Relaxed structures from a DFT study of Si on Al's site at the intrinsic stacking fault on (111) in AlAs (F-43m)

They can include metastable forms and reference structures, such as a clean host or a free molecule. Learned potentials proposed many of the starting structures, and made any amorphous part.

A guest at one site (Al95As96Si, charge +1), relaxed in r2SCAN:
192
Lattice="12.0466 -6.9551 0 0 13.9102 0 0 0 26.2534" pbc="T T T"
As 6.024 -3.478 2.447
As 10.037 -3.476 2.443
As 0 0 2.443
As 4.016 0 2.443
As 8.031 0 2.447
As 2.008 3.478 2.443
As 6.025 3.479 2.442
As 10.038 3.477 2.447
As 0 6.956 2.447
As 4.015 6.956 2.447
As 8.031 6.955 2.447
As 2.008 10.43 2.442
Al 8.032 -4.637 3.262
Al 12.045 -4.636 3.254
Al 6.023 -1.159 3.26
Al 10.04 -1.159 3.262
Al 4.017 2.319 3.254
Al 8.031 2.318 3.262
Al 2.008 5.796 3.26
Al 6.022 5.796 3.262
Al 10.039 5.796 3.26
Al 0 9.274 3.262
Al 4.016 9.274 3.262
Al 2.008 12.749 3.254
As 8.033 -4.639 5.727
As 12.043 -4.635 5.718
As 6.024 -1.16 5.724
As 10.041 -1.16 5.727
As 4.019 2.32 5.718
As 8.03 2.317 5.727
As 2.008 5.797 5.724
As 6.021 5.795 5.727
As 10.038 5.795 5.724
As -0.001 9.276 5.727
As 4.016 9.276 5.727
As 2.008 12.747 5.718
Al 10.041 -5.798 6.538
Al 4.017 -2.315 6.538
Al 8.032 -2.319 6.536
Al 2.008 1.159 6.508
Al 6.021 1.157 6.538
Al 10.039 1.159 6.54
Al 0.003 4.636 6.538
Al 4.012 4.636 6.538
Al 8.03 4.636 6.536
Al 2.008 8.116 6.536
Al 6.023 8.114 6.54
Al -0.001 11.595 6.538
As 10.043 -5.797 9.008
As 4.015 -2.314 9.008
As 8.03 -2.318 9
As 2.008 1.159 8.975
As 6.019 1.158 9.008
As 10.039 1.159 9.005
As 0.003 4.634 9.008
As 4.012 4.634 9.008
As 8.032 4.637 9
As 2.008 8.113 9
As 6.023 8.114 9.005
As 0.001 11.596 9.008
Al 6.024 -3.476 9.823
Al 10.036 -3.476 9.819
Al 0.016 0.009 9.804
Al 3.999 0.009 9.804
Al 8.03 -0.002 9.823
Al 2.008 3.459 9.804
Al 6.026 3.479 9.819
Al 10.038 3.479 9.823
Al 0.002 6.955 9.823
Al 4.014 6.955 9.823
Al 8.032 6.954 9.823
Al 2.008 10.43 9.819
As 6.008 -3.463 12.293
As 10.024 -3.469 12.288
As 0.055 0.031 12.314
As 3.96 0.031 12.314
As 8.01 0.006 12.293
As 2.008 3.414 12.314
As 6.038 3.486 12.288
As 10.054 3.492 12.293
As 0.005 6.934 12.293
As 4.01 6.934 12.293
As 8.052 6.961 12.293
As 2.008 10.415 12.288
Al 10.038 -5.765 13.14
Al 8.018 -2.311 13.13
Al 12.019 -2.333 13.14
Si 2.008 1.159 13.119
Al 6.024 1.19 13.14
Al 10.039 1.159 13.121
Al 4.043 4.622 13.14
Al 8.044 4.644 13.13
Al 2.008 8.099 13.13
Al 6.023 8.114 13.121
Al 0.026 11.575 13.14
Al 3.989 11.575 13.141
As 2.008 1.159 15.521
As 10.031 -5.789 15.593
As 8.03 -2.318 15.591
As 12.037 -2.315 15.594
As 6.031 1.166 15.594
As 10.039 1.159 15.583
As 4.026 4.64 15.593
As 8.033 4.637 15.591
As 2.008 8.112 15.591
As 6.023 8.114 15.583
As 0.002 11.582 15.593
As 4.014 11.582 15.594
Al 10.032 -3.474 16.424
Al 4.038 -0.013 16.389
Al 8.039 -0.002 16.415
Al 12.045 0.007 16.415
Al 2.008 3.503 16.389
Al 6.03 3.481 16.424
Al 10.034 3.472 16.415
Al 12.024 6.942 16.389
Al 4.018 6.963 16.415
Al 8.024 6.953 16.415
Al 2.008 10.425 16.424
Al 6.029 10.427 16.415
As 0.012 0.006 18.844
As 4.004 0.006 18.844
As 2.008 3.464 18.844
As 10.035 -3.476 18.872
As 8.03 0.003 18.866
As 12.045 -0.002 18.866
As 6.027 3.479 18.873
As 10.042 3.477 18.866
As 4.018 6.953 18.866
As 8.032 6.958 18.866
As 2.008 10.429 18.872
As 6.021 10.432 18.866
Al 8.028 -4.636 19.692
Al 12.045 -4.636 19.683
Al 6.019 -1.156 19.676
Al 10.037 -1.157 19.692
Al 4.018 2.32 19.683
Al 8.035 2.319 19.692
Al 2.008 5.79 19.676
Al 6.026 5.798 19.692
Al 10.044 5.799 19.676
Al -0.001 9.27 19.692
Al 4.017 9.27 19.692
Al 2.008 12.749 19.683
As 8.03 -4.636 22.146
As 2.008 -1.158 22.138
As 6.018 -1.156 22.134
As 10.038 -1.158 22.146
As 0.001 2.318 22.138
As 4.015 2.318 22.138
As 8.033 2.319 22.146
As 2.008 5.79 22.134
As 6.025 5.797 22.145
As 10.044 5.799 22.134
As 0 9.272 22.146
As 4.016 9.272 22.146
Al 10.04 -5.795 22.96
Al 4.015 -2.318 22.96
Al 8.027 -2.316 22.96
Al 2.008 1.159 22.961
Al 6.023 1.16 22.96
Al 10.039 1.159 22.966
Al 0 4.636 22.96
Al 4.016 4.636 22.96
Al 8.036 4.639 22.96
Al 2.008 8.109 22.96
Al 6.024 8.114 22.966
Al 0.001 11.592 22.96
As 10.039 -5.796 25.419
As 4.015 -2.318 25.419
As 8.028 -2.317 25.418
As 2.008 1.159 25.418
As 6.023 1.159 25.419
As 10.039 1.159 25.423
As 0 4.636 25.419
As 4.016 4.636 25.419
As 8.034 4.638 25.418
As 2.008 8.111 25.418
As 6.023 8.114 25.423
As 0 11.592 25.419
Al 6.023 -3.477 26.239
Al 10.037 -3.476 26.234
Al 0 0 26.236
Al 4.016 0 26.236
Al 8.031 0 26.239
Al 2.008 3.478 26.236
Al 6.025 3.479 26.234
Al 10.04 3.478 26.239
Al 0 6.954 26.239
Al 4.016 6.954 26.239
Al 8.032 6.955 26.239
Al 2.008 10.431 26.234

A guest at one site (Al95As96Si, charge +1), relaxed in r2SCAN:
192
Lattice="12.0466 -6.9551 0 0 13.9102 0 0 0 26.2534" pbc="T T T"
As 10.038 -3.475 2.445
As 0 0 2.442
As 4.019 0 2.445
As 8.031 0 2.442
As 2.009 3.48 2.445
As 10.037 3.475 2.445
As 4.016 6.955 2.442
As 8.029 6.955 2.445
As 2.01 10.43 2.445
As 6.03 -3.482 2.451
As 6.017 3.474 2.451
As 0 6.963 2.451
Al 2.01 -1.16 3.247
Al 0 2.32 3.247
Al 10.038 5.795 3.247
Al 8.039 -4.641 3.268
Al 6.027 -1.161 3.258
Al 10.039 -1.155 3.258
Al 4.008 2.314 3.269
Al 8.028 2.317 3.258
Al 2.008 5.8 3.258
Al 6.02 5.794 3.258
Al 0 9.282 3.268
Al 4.02 9.272 3.258
As 8.043 -4.644 5.743
As 2.017 -1.164 5.715
As 6.03 -1.163 5.722
As 10.039 -1.152 5.722
As 0 2.328 5.715
As 4.003 2.311 5.743
As 8.025 2.315 5.722
As 2.008 5.803 5.722
As 6.017 5.792 5.722
As 10.03 5.791 5.715
As 0 9.287 5.743
As 4.022 9.27 5.722
Al 10.062 -5.809 6.521
Al 4.026 -2.324 6.532
Al 8.039 -2.318 6.541
Al 1.985 1.146 6.521
Al 6.02 1.152 6.541
Al 10.035 1.166 6.541
Al 0.001 4.648 6.532
Al 4.008 4.637 6.541
Al 8.021 4.631 6.532
Al 2.012 8.121 6.541
Al 6.028 8.108 6.541
Al 0 11.618 6.521
As 10.09 -5.826 9.022
As 4.03 -2.327 8.993
As 8.047 -2.331 9.002
As 1.956 1.129 9.022
As 6.005 1.152 9.002
As 10.042 1.178 9.002
As 4 4.624 9.002
As 8.017 4.628 8.993
As 0 4.653 8.993
As 2.005 8.134 9.002
As 6.042 8.107 9.002
As 0 11.652 9.022
Al 6.037 -3.485 9.836
Al 10.065 -3.461 9.848
Si 0 0 9.827
Al 4.017 -0.031 9.848
Al 8.031 0 9.833
Al 1.982 3.494 9.848
Al 6.01 3.47 9.836
Al 10.012 3.491 9.849
Al 8.029 6.924 9.848
Al 0 6.97 9.836
Al 4.016 6.955 9.834
Al 2.035 10.447 9.848
As 0 0 12.23
As 6.024 -3.478 12.297
As 10.04 -3.467 12.301
As 4.024 -0.006 12.301
As 8.031 0 12.295
As 2.007 3.488 12.301
As 6.022 3.477 12.297
As 10.029 3.473 12.301
As 8.023 6.949 12.301
As 0 6.956 12.297
As 4.016 6.955 12.295
As 2.018 10.428 12.301
Al 10.017 -5.783 13.104
Al 4.022 -2.322 13.137
Al 8.024 -2.314 13.13
Al 2.03 1.172 13.104
Al 6.03 1.162 13.13
Al 10.038 1.151 13.13
Al 0 4.644 13.137
Al 4.022 4.641 13.13
Al 8.024 4.633 13.137
Al 2.008 8.106 13.13
Al 6.016 8.117 13.13
Al 0 11.566 13.104
As 10.048 -5.801 15.566
As 4.019 -2.32 15.593
As 8.032 -2.319 15.59
As 1.999 1.154 15.567
As 6.023 1.159 15.59
As 10.039 1.16 15.59
As 0 4.64 15.593
As 4.015 4.636 15.59
As 8.029 4.635 15.593
As 2.008 8.115 15.59
As 6.024 8.114 15.59
As 0 11.602 15.567
Al 6.027 -3.479 16.414
Al 10.041 -3.48 16.404
Al 0 0 16.409
Al 4.013 0 16.404
Al 8.032 0 16.413
Al 2.007 3.475 16.404
Al 6.021 3.476 16.414
Al 10.041 3.48 16.404
Al 0.001 6.958 16.414
Al 4.016 6.955 16.413
Al 8.034 6.955 16.404
Al 2.007 10.435 16.404
As 6.023 -3.477 18.867
As 10.039 -3.481 18.859
As 0.001 0 18.862
As 4.013 0.002 18.859
As 8.032 0 18.866
As 2.009 3.474 18.859
As 6.024 3.478 18.867
As 10.043 3.479 18.859
As 0.001 6.954 18.867
As 4.016 6.955 18.866
As 8.035 6.957 18.859
As 2.005 10.434 18.859
Al 8.032 -4.637 19.684
Al 2.009 -1.16 19.683
Al 6.022 -1.158 19.683
Al 10.039 -1.162 19.682
Al 0.001 2.319 19.683
Al 4.016 2.318 19.684
Al 8.034 2.319 19.682
Al 2.009 5.793 19.683
Al 6.026 5.797 19.682
Al 10.039 5.796 19.683
Al 0.001 9.273 19.684
Al 4.014 9.275 19.683
As 8.032 -4.637 22.141
As 2.009 -1.159 22.142
As 6.022 -1.158 22.141
As 10.039 -1.161 22.141
As 0.001 2.318 22.142
As 4.016 2.318 22.141
As 8.033 2.319 22.141
As 2.008 5.794 22.141
As 6.025 5.797 22.141
As 10.039 5.796 22.142
As 0.001 9.273 22.141
As 4.015 9.274 22.141
Al 10.039 -5.796 22.959
Al 4.016 -2.319 22.961
Al 8.031 -2.318 22.958
Al 2.009 1.159 22.959
Al 6.025 1.16 22.958
Al 10.04 1.158 22.958
Al 0.001 4.637 22.961
Al 4.017 4.637 22.958
Al 8.032 4.637 22.961
Al 2.008 8.113 22.958
Al 6.023 8.115 22.958
Al 0.001 11.592 22.959
As 10.039 -5.796 25.42
As 4.018 -2.319 25.423
As 8.031 -2.318 25.419
As 2.009 1.159 25.42
As 6.024 1.159 25.419
As 10.04 1.159 25.419
As 0.001 4.639 25.423
As 4.017 4.637 25.419
As 8.03 4.636 25.423
As 2.008 8.114 25.419
As 6.024 8.115 25.419
As 0.001 11.591 25.42
Al 6.027 -3.479 26.238
Al 10.038 -3.477 26.234
Al 0.001 0 26.231
Al 4.017 0 26.234
Al 8.032 0 26.233
Al 2.009 3.478 26.234
Al 6.021 3.476 26.238
Al 10.039 3.476 26.234
Al 0.001 6.958 26.238
Al 4.016 6.955 26.233
Al 8.031 6.956 26.234
Al 2.008 10.431 26.234

A guest at one site (Al95As96Si, charge +1), relaxed in r2SCAN:
192
Lattice="12.0466 -6.9551 0 0 13.9102 0 0 0 26.2534" pbc="T T T"
As 6.021 -3.476 2.443
As 10.039 -3.478 2.444
As 0 0 2.444
As 4.016 0 2.444
As 8.031 0 2.448
As 2.008 3.477 2.444
As 6.026 3.479 2.443
As 10.039 3.477 2.444
As 0 6.952 2.443
As 4.016 6.955 2.448
As 8.032 6.955 2.444
As 2.008 10.433 2.444
Al 8.03 -4.636 3.26
Al 2.008 -1.159 3.262
Al 6.023 -1.159 3.264
Al 10.04 -1.16 3.264
Al 0 2.319 3.262
Al 4.018 2.319 3.26
Al 8.032 2.319 3.264
Al 2.008 5.795 3.264
Al 6.025 5.796 3.264
Al 10.039 5.796 3.262
Al 0 9.271 3.26
Al 4.015 9.274 3.264
As 8.029 -4.636 5.721
As 2.009 -1.16 5.723
As 6.023 -1.16 5.726
As 10.04 -1.159 5.726
As 0 2.319 5.723
As 4.018 2.319 5.721
As 8.031 2.319 5.726
As 2.008 5.796 5.726
As 6.024 5.795 5.726
As 10.039 5.795 5.723
As 0 9.271 5.721
As 4.016 9.274 5.726
Al 10.037 -5.795 6.533
Al 4.016 -2.318 6.541
Al 8.032 -2.319 6.54
Al 2.01 1.16 6.533
Al 6.023 1.158 6.54
Al 10.039 1.16 6.54
Al 0 4.636 6.541
Al 4.015 4.637 6.54
Al 8.032 4.637 6.541
Al 2.009 8.115 6.54
Al 6.024 8.114 6.54
Al 0 11.59 6.533
As 10.036 -5.794 8.996
As 4.015 -2.318 9.005
As 8.033 -2.319 9.004
As 2.011 1.161 8.996
As 6.023 1.158 9.004
As 10.039 1.16 9.004
As 0 4.636 9.005
As 4.014 4.636 9.004
As 8.032 4.637 9.005
As 2.009 8.115 9.004
As 6.025 8.113 9.004
As 0 11.588 8.996
Al 6.025 -3.478 9.821
Al 10.04 -3.48 9.824
Al 0 0 9.794
Al 4.014 0 9.824
Al 8.032 0 9.824
Al 2.008 3.475 9.824
Al 6.023 3.477 9.821
Al 10.041 3.479 9.824
Al 0 6.956 9.821
Al 4.016 6.955 9.824
Al 8.034 6.955 9.824
Al 2.007 10.434 9.824
As 6.024 -3.478 12.292
As 10.04 -3.482 12.302
As 0 0 12.268
As 4.012 0.001 12.302
As 8.031 0 12.297
As 2.007 3.473 12.302
As 6.024 3.477 12.292
As 10.043 3.48 12.302
As 0 6.955 12.292
As 4.016 6.955 12.297
As 8.036 6.957 12.302
As 2.005 10.435 12.302
Al 10.056 -5.806 13.097
Al 4.018 -2.32 13.112
Al 8.03 -2.32 13.115
Al 1.992 1.149 13.097
Al 6.023 1.16 13.115
Al 10.041 1.159 13.115
Al 0 4.639 13.112
Al 4.017 4.635 13.115
Al 8.029 4.635 13.112
Al 2.006 8.114 13.114
Al 6.024 8.116 13.115
Al 0 11.61 13.097
As 10.095 -5.828 15.607
As 4.03 -2.327 15.582
As 8.046 -2.333 15.584
As 1.953 1.127 15.607
As 6.004 1.153 15.584
As 10.044 1.179 15.584
As 4.001 4.622 15.584
As 8.018 4.628 15.582
As 0.001 4.653 15.582
As 2.003 8.134 15.584
As 6.044 8.109 15.584
As 0.001 11.655 15.607
Al 6.037 -3.485 16.414
Al 10.064 -3.462 16.425
Si 0.001 0 16.41
Al 4.017 -0.029 16.425
Al 8.032 0 16.406
Al 1.984 3.493 16.425
Al 6.011 3.47 16.414
Al 10.014 3.491 16.425
Al 8.031 6.926 16.425
Al 0.001 6.97 16.414
Al 4.016 6.955 16.406
Al 2.034 10.446 16.425
As 0 0 18.802
As 6.024 -3.478 18.867
As 10.032 -3.472 18.87
As 4.024 0.003 18.87
As 8.031 0 18.86
As 2.015 3.483 18.87
As 6.024 3.477 18.867
As 10.038 3.468 18.87
As 0 6.955 18.867
As 4.016 6.955 18.861
As 8.023 6.959 18.87
As 2.009 10.424 18.871
Al 8.026 -4.634 19.697
Al 2.032 -1.173 19.669
Al 6.032 -1.163 19.693
Al 10.038 -1.15 19.693
Al 0 2.345 19.67
Al 4.021 2.321 19.697
Al 8.025 2.313 19.693
Al 2.01 5.805 19.693
Al 6.015 5.792 19.693
Al 10.015 5.782 19.67
Al 0.001 9.267 19.697
Al 4.023 9.268 19.693
As 8.029 -4.636 22.148
As 1.997 -1.153 22.124
As 6.023 -1.157 22.145
As 10.038 -1.161 22.145
As 0 2.305 22.124
As 4.018 2.319 22.148
As 8.033 2.318 22.145
As 2.01 5.794 22.145
As 6.024 5.798 22.145
As 10.051 5.803 22.124
As 0 9.271 22.148
As 4.014 9.273 22.145
Al 10.037 -5.795 22.962
Al 4.011 -2.316 22.955
Al 8.03 -2.317 22.969
Al 2.01 1.16 22.962
Al 6.026 1.16 22.969
Al 10.039 1.157 22.969
Al 0 4.631 22.955
Al 4.018 4.638 22.969
Al 8.036 4.639 22.955
Al 2.009 8.112 22.969
Al 6.022 8.115 22.969
Al 0.001 11.589 22.962
As 10.04 -5.797 25.417
As 4.011 -2.316 25.412
As 8.03 -2.318 25.423
As 2.007 1.158 25.417
As 6.025 1.16 25.423
As 10.039 1.158 25.423
As 0 4.631 25.412
As 4.017 4.637 25.423
As 8.036 4.639 25.412
As 2.008 8.113 25.423
As 6.023 8.115 25.423
As 0 11.593 25.417
Al 6.02 -3.475 26.238
Al 10.039 -3.478 26.239
Al 0 0 26.24
Al 4.016 0.001 26.239
Al 8.032 0 26.244
Al 2.009 3.477 26.239
Al 6.028 3.48 26.238
Al 10.04 3.477 26.239
Al 0 6.95 26.238
Al 4.016 6.955 26.244
Al 8.032 6.956 26.239
Al 2.007 10.433 26.239

A guest at one site (Al95As96Si, charge +1), relaxed in r2SCAN:
192
Lattice="12.0466 -6.9551 0 0 13.9102 0 0 0 26.2534" pbc="T T T"
Al 10.034 -3.474 0
Al 6.03 3.481 0
Al 2.008 10.426 0
As 6.022 -3.478 2.449
As 0.012 0.007 2.428
As 4.004 0.007 2.428
As 8.031 0.002 2.449
As 2.008 3.464 2.428
As 10.041 3.477 2.449
As -0.001 6.954 2.449
As 4.017 6.954 2.449
As 8.032 6.957 2.449
As 10.037 -3.476 2.451
As 6.026 3.479 2.451
As 2.008 10.43 2.451
Al 8.03 -4.636 3.273
Al 12.045 -4.635 3.266
Al 6.019 -1.156 3.259
Al 10.038 -1.158 3.273
Al 4.018 2.32 3.266
Al 8.034 2.319 3.273
Al 2.008 5.79 3.259
Al 6.026 5.797 3.273
Al 10.044 5.799 3.259
Al 0 9.271 3.273
Al 4.016 9.271 3.273
Al 2.008 12.749 3.266
As 8.031 -4.636 5.727
As 2.008 -1.158 5.721
As 6.019 -1.156 5.717
As 10.038 -1.159 5.727
As 0.002 2.318 5.721
As 4.015 2.318 5.721
As 8.032 2.319 5.727
As 2.008 5.79 5.717
As 6.025 5.796 5.727
As 10.044 5.799 5.716
As 0.001 9.272 5.727
As 4.016 9.272 5.727
Al 10.04 -5.795 6.543
Al 4.015 -2.318 6.543
Al 8.028 -2.316 6.541
Al 2.008 1.159 6.544
Al 6.023 1.16 6.543
Al 10.039 1.159 6.548
Al 0 4.636 6.543
Al 4.016 4.636 6.543
Al 8.035 4.639 6.541
Al 2.008 8.11 6.541
Al 6.024 8.114 6.548
Al 0.001 11.592 6.543
As 10.04 -5.796 9
As 4.016 -2.318 9
As 8.03 -2.317 8.999
As 2.008 1.159 9.001
As 6.024 1.159 9
As 10.039 1.159 9.004
As 0.001 4.637 9
As 4.016 4.637 9
As 8.033 4.638 8.999
As 2.008 8.112 8.999
As 6.024 8.114 9.004
As 0.001 11.592 9
Al 6.024 -3.477 9.826
Al 10.038 -3.477 9.823
Al 0 0 9.825
Al 4.016 0 9.825
Al 8.031 0 9.826
Al 2.008 3.478 9.825
Al 6.025 3.478 9.823
Al 10.039 3.478 9.826
Al 0.001 6.955 9.826
Al 4.015 6.955 9.826
Al 8.032 6.955 9.826
Al 2.008 10.432 9.823
As 6.025 -3.477 12.295
As 10.039 -3.478 12.291
As 0 0 12.293
As 4.017 0 12.293
As 8.031 -0.002 12.295
As 2.008 3.478 12.293
As 6.023 3.477 12.291
As 10.038 3.478 12.295
As 0.002 6.956 12.295
As 4.014 6.956 12.295
As 8.032 6.953 12.295
As 2.008 10.433 12.291
Al 10.039 -5.795 13.114
Al 4.016 -2.319 13.114
Al 8.034 -2.32 13.118
Al 2.008 1.159 13.111
Al 6.024 1.16 13.114
Al 10.039 1.159 13.113
Al -0.001 4.637 13.114
Al 4.017 4.637 13.114
Al 8.029 4.635 13.118
Al 2.008 8.117 13.118
Al 6.024 8.114 13.113
Al 0 11.591 13.114
As 4.018 -2.32 15.585
As 8.039 -2.322 15.591
As 2.008 1.159 15.582
As 6.026 1.159 15.585
As 10.039 1.159 15.583
As 0 4.639 15.585
As 4.017 4.639 15.585
As 8.025 4.633 15.591
As 12.045 4.635 15.585
As 2.008 8.122 15.591
As 6.024 8.114 15.583
As 10.037 8.114 15.585
Al 6.028 -3.479 16.397
Al 10.047 -3.482 16.407
Al 4.018 -0.001 16.386
Al 8.035 -0.002 16.397
Al 2.008 3.479 16.386
Al 6.016 3.473 16.408
Al 10.036 3.476 16.397
Al 0.001 6.959 16.397
Al 4.016 6.959 16.397
Al 8.028 6.953 16.397
Al 2.008 10.442 16.408
Al -0.001 13.909 16.386
As 6.03 -3.481 18.861
As 10.052 -3.485 18.881
As 4.025 -0.005 18.854
As 8.037 -0.004 18.861
As 2.008 3.488 18.854
As 6.011 3.47 18.882
As 10.033 3.474 18.861
As 0.001 6.962 18.861
As 4.016 6.962 18.861
As 8.026 6.951 18.861
As 12.038 6.95 18.854
As 2.008 10.447 18.882
Al 6.034 -1.165 19.672
Al 10.047 -1.159 19.679
Al 2.008 -1.132 19.661
Al 0.024 2.305 19.66
Al 3.993 2.305 19.66
Al 8.028 2.312 19.679
Al 12.043 2.325 19.679
Al 2.008 5.808 19.672
Al 6.016 5.796 19.679
Al 10.029 5.79 19.672
Al 4.02 9.28 19.679
Al 8.035 9.267 19.679
As 8.05 -4.643 22.141
As 6.037 -1.167 22.135
As 10.054 -1.172 22.141
As 8.013 2.312 22.141
As 2.008 5.811 22.135
As 6.009 5.783 22.141
As 10.026 5.788 22.135
As 0.004 9.292 22.141
As 4.013 9.292 22.141
As 2.008 -1.099 22.163
As 0.052 2.288 22.163
As 3.964 2.289 22.163
Al 4.042 -2.306 22.982
Al 8.045 -2.326 22.969
Al 6.026 1.13 22.982
Si 2.008 1.159 22.963
Al 10.039 1.159 22.965
Al 8.018 4.629 22.969
Al 12.021 4.649 22.982
Al 0.025 4.653 22.982
Al 3.992 4.653 22.982
Al 2.008 8.13 22.969
Al 6.024 8.114 22.965
Al 10.037 8.085 22.982
As 10.031 -5.793 25.428
As 8.032 -2.318 25.423
As 12.04 -2.313 25.427
As 2.008 1.159 25.356
As 6.032 1.163 25.428
As 10.039 1.159 25.42
As 4.023 4.642 25.428
As 8.032 4.637 25.423
As 2.008 8.114 25.423
As 6.024 8.114 25.42
As -0.001 11.583 25.428
As 4.017 11.583 25.428
Al 4.039 -0.013 26.226
Al 2.008 3.504 26.226
Al 12.024 6.942 26.226
Al 6.031 -3.483 26.25
Al 8.04 -0.004 26.25
Al 10.032 3.472 26.25
Al 0 6.964 26.25
Al 4.017 6.964 26.25
Al 8.023 6.951 26.25

A guest at one site (Al95As96Si, charge +1), relaxed in r2SCAN:
192
Lattice="12.0466 -6.9551 0 0 13.9102 0 0 0 26.2534" pbc="T T T"
Al 10.063 -3.461 0.007
Al 4.017 -0.028 0.007
Al 1.984 3.495 0.007
Al 10.013 3.491 0.007
Al 8.029 6.927 0.007
Al 2.034 10.446 0.007
As 6.023 -3.477 2.448
As 0 0.001 2.382
As 8.031 0.001 2.445
As 6.023 3.478 2.448
As 0 6.956 2.448
As 4.015 6.956 2.445
As 10.032 -3.471 2.453
As 4.024 0.004 2.453
As 2.015 3.484 2.453
As 10.038 3.469 2.453
As 8.023 6.959 2.453
As 2.009 10.425 2.453
Al 8.026 -4.633 3.279
Al 2.03 -1.172 3.252
Al 6.031 -1.162 3.276
Al 10.038 -1.15 3.276
Al 0 2.346 3.252
Al 4.021 2.322 3.279
Al 8.024 2.314 3.276
Al 2.009 5.805 3.276
Al 6.015 5.793 3.276
Al 10.016 5.783 3.252
Al 0 9.268 3.279
Al 4.023 9.269 3.276
As 8.029 -4.635 5.729
As 1.996 -1.152 5.707
As 6.023 -1.157 5.728
As 10.038 -1.16 5.728
As 0 2.305 5.707
As 4.017 2.32 5.729
As 8.033 2.319 5.728
As 2.009 5.795 5.728
As 6.024 5.798 5.728
As 10.051 5.803 5.707
As 0 9.272 5.729
As 4.014 9.274 5.728
Al 10.037 -5.794 6.545
Al 4.011 -2.315 6.538
Al 2.01 1.161 6.545
Al 0 4.632 6.538
Al 8.036 4.64 6.538
Al 0 11.59 6.545
Al 8.029 -2.317 6.551
Al 6.025 1.161 6.551
Al 10.039 1.158 6.551
Al 4.017 4.638 6.551
Al 2.008 8.113 6.551
Al 6.022 8.116 6.551
As 10.04 -5.796 8.999
As 4.011 -2.315 8.995
As 8.03 -2.318 9.004
As 2.007 1.159 8.999
As 6.024 1.16 9.004
As 10.039 1.159 9.004
As 0 4.632 8.995
As 4.016 4.638 9.004
As 8.036 4.64 8.995
As 2.007 8.114 9.005
As 6.023 8.116 9.004
As 0 11.594 8.999
Al 6.02 -3.475 9.826
Al 10.039 -3.478 9.828
Al 0 0.001 9.828
Al 4.015 0.001 9.828
Al 8.031 0.001 9.831
Al 2.008 3.477 9.828
Al 6.027 3.48 9.826
Al 10.04 3.479 9.828
Al 0 6.951 9.826
Al 4.016 6.956 9.831
Al 8.032 6.956 9.828
Al 2.007 10.434 9.828
As 6.021 -3.476 12.291
As 10.039 -3.477 12.293
As 0 0.001 12.293
As 4.015 0 12.293
As 8.031 0.001 12.295
As 2.007 3.478 12.293
As 6.025 3.479 12.291
As 10.039 3.479 12.293
As 0 6.954 12.291
As 4.015 6.956 12.295
As 8.031 6.955 12.293
As 2.008 10.434 12.293
Al 10.038 -5.795 13.117
Al 4.015 -2.318 13.12
Al 8.03 -2.318 13.116
Al 2.008 1.16 13.117
Al 6.023 1.161 13.116
Al 10.04 1.159 13.116
Al 0 4.637 13.119
Al 4.016 4.637 13.116
Al 8.031 4.637 13.119
Al 2.006 8.115 13.116
Al 6.023 8.116 13.116
Al 0 11.592 13.117
As 10.038 -5.795 15.585
As 4.017 -2.319 15.589
As 8.031 -2.318 15.584
As 2.008 1.16 15.585
As 6.023 1.16 15.584
As 10.039 1.16 15.584
As 0 4.64 15.589
As 4.016 4.637 15.584
As 8.029 4.636 15.589
As 2.007 8.115 15.584
As 6.023 8.115 15.584
As 0 11.592 15.585
Al 6.026 -3.479 16.403
Al 10.038 -3.476 16.399
Al 0 0.001 16.396
Al 4.016 0.001 16.399
Al 8.031 0.001 16.397
Al 2.008 3.479 16.399
Al 6.02 3.477 16.403
Al 10.039 3.477 16.399
Al 0 6.959 16.403
Al 4.016 6.956 16.397
Al 8.03 6.956 16.399
Al 2.008 10.433 16.399
As 6.03 -3.481 18.869
As 10.038 -3.474 18.863
As 0 0.001 18.86
As 4.018 0 18.863
As 8.031 0.001 18.86
As 2.008 3.481 18.863
As 6.016 3.474 18.869
As 10.037 3.476 18.863
As 0 6.964 18.869
As 4.015 6.956 18.86
As 8.028 6.955 18.863
As 2.009 10.431 18.863
Al 8.039 -4.64 19.686
Al 2.009 -1.159 19.665
Al 6.027 -1.161 19.675
Al 10.039 -1.154 19.675
Al 0 2.321 19.665
Al 4.008 2.315 19.686
Al 8.027 2.317 19.675
Al 2.007 5.801 19.675
Al 6.02 5.794 19.675
Al 10.037 5.796 19.665
Al 0 9.283 19.686
Al 4.019 9.273 19.675
As 2.016 -1.164 22.133
As 6.029 -1.162 22.14
As 10.039 -1.151 22.14
As 0 2.329 22.133
As 8.025 2.316 22.14
As 2.007 5.804 22.14
As 6.017 5.793 22.14
As 10.03 5.792 22.133
As 4.022 9.271 22.14
As 8.043 -4.643 22.161
As 4.003 2.312 22.161
As 0 9.289 22.161
Al 10.062 -5.809 22.94
Al 1.985 1.146 22.94
Al 0 11.619 22.94
Al 4.026 -2.324 22.951
Al 8.039 -2.318 22.958
Al 6.019 1.153 22.958
Al 10.035 1.167 22.958
Al 0 4.649 22.951
Al 4.008 4.637 22.958
Al 8.021 4.632 22.951
Al 2.012 8.122 22.958
Al 6.027 8.108 22.958
As 10.091 -5.825 25.442
As 4.029 -2.326 25.414
As 8.046 -2.33 25.42
As 1.956 1.13 25.442
As 6.005 1.153 25.42
As 10.042 1.179 25.42
As 4.001 4.625 25.42
As 8.018 4.63 25.414
As 0 4.653 25.414
As 2.004 8.134 25.42
As 6.041 8.108 25.42
As 0 11.652 25.442
Al 6.037 -3.485 26.248
Si 0 0 26.242
Al 8.031 0.001 26.245
Al 6.01 3.471 26.248
Al 0 6.971 26.248
Al 4.016 6.956 26.244
